Relaxed structures: Sr3InO

In Sr3InO, a fraction x of the In atoms was replaced by Al. Every composition used one cell of 10 atoms with 2 of these sites, and the atoms and the lattice relaxed.

Sr3InO (Pm-3m), relaxed in vdW-DF3-opt2 (Quantum ESPRESSO):
{"group": "Pm-3m", "cell": {"a": 5.163}, "sites": [["In", "1a", 0, 0, 0], ["O", "1b", 0.5, 0.5, 0.5], ["Sr", "3c", 0, 0.5, 0.5]]}

Sr3InO (Pm-3m), relaxed in rSCAN (VASP):
{"group": "Pm-3m", "cell": {"a": 5.202}, "sites": [["In", "1a", 0, 0, 0], ["O", "1b", 0.5, 0.5, 0.5], ["Sr", "3c", 0, 0.5, 0.5]]}

Sr3InO (Pm-3m), relaxed in vdW-DF-cx (SIESTA):
{"group": "Pm-3m", "cell": {"a": 5.155}, "sites": [["In", "1a", 0, 0, 0], ["O", "1b", 0.5, 0.5, 0.5], ["Sr", "3c", 0, 0.5, 0.5]]}

Sr6AlInO2 (Fm-3m), relaxed in PBEsol (VASP):
{"group": "Fm-3m", "cell": {"a": 10.27}, "sites": [["Al", "4a", 0, 0, 0], ["In", "4b", 0, 0, 0.5], ["O", "8c", 0.25, 0.25, 0.25], ["Sr", "24d", 0, 0.25, 0.25]]}

Sr6AlInO2 (Fm-3m), relaxed in vdW-DF3-opt2 (Quantum ESPRESSO):
{"group": "Fm-3m", "cell": {"a": 10.293}, "sites": [["Al", "4a", 0, 0, 0], ["In", "4b", 0, 0, 0.5], ["O", "8c", 0.25, 0.25, 0.25], ["Sr", "24d", 0, 0.25, 0.25]]}

Sr6AlInO2 (Fm-3m), relaxed in rSCAN (VASP):
{"group": "Fm-3m", "cell": {"a": 10.367}, "sites": [["Al", "4a", 0, 0, 0], ["In", "4b", 0, 0, 0.5], ["O", "8c", 0.25, 0.25, 0.25], ["Sr", "24d", 0, 0.25, 0.25]]}

Sr6AlInO2 (Fm-3m), relaxed in vdW-DF-cx (SIESTA):
{"group": "Fm-3m", "cell": {"a": 10.283}, "sites": [["Al", "4a", 0, 0, 0], ["In", "4b", 0, 0, 0.5], ["O", "8c", 0.25, 0.25, 0.25], ["Sr", "24d", 0, 0.25, 0.25]]}

Sr3AlO (Pm-3m), relaxed in PBEsol (VASP):
{"group": "Pm-3m", "cell": {"a": 5.119}, "sites": [["Al", "1a", 0, 0, 0], ["O", "1b", 0.5, 0.5, 0.5], ["Sr", "3c", 0, 0.5, 0.5]]}

Sr3AlO (Pm-3m), relaxed in vdW-DF3-opt2 (Quantum ESPRESSO):
{"group": "Pm-3m", "cell": {"a": 5.129}, "sites": [["Al", "1a", 0, 0, 0], ["O", "1b", 0.5, 0.5, 0.5], ["Sr", "3c", 0, 0.5, 0.5]]}

Sr3AlO (Pm-3m), relaxed in vdW-DF-cx (SIESTA):
{"group": "Pm-3m", "cell": {"a": 5.127}, "sites": [["Al", "1a", 0, 0, 0], ["O", "1b", 0.5, 0.5, 0.5], ["Sr", "3c", 0, 0.5, 0.5]]}
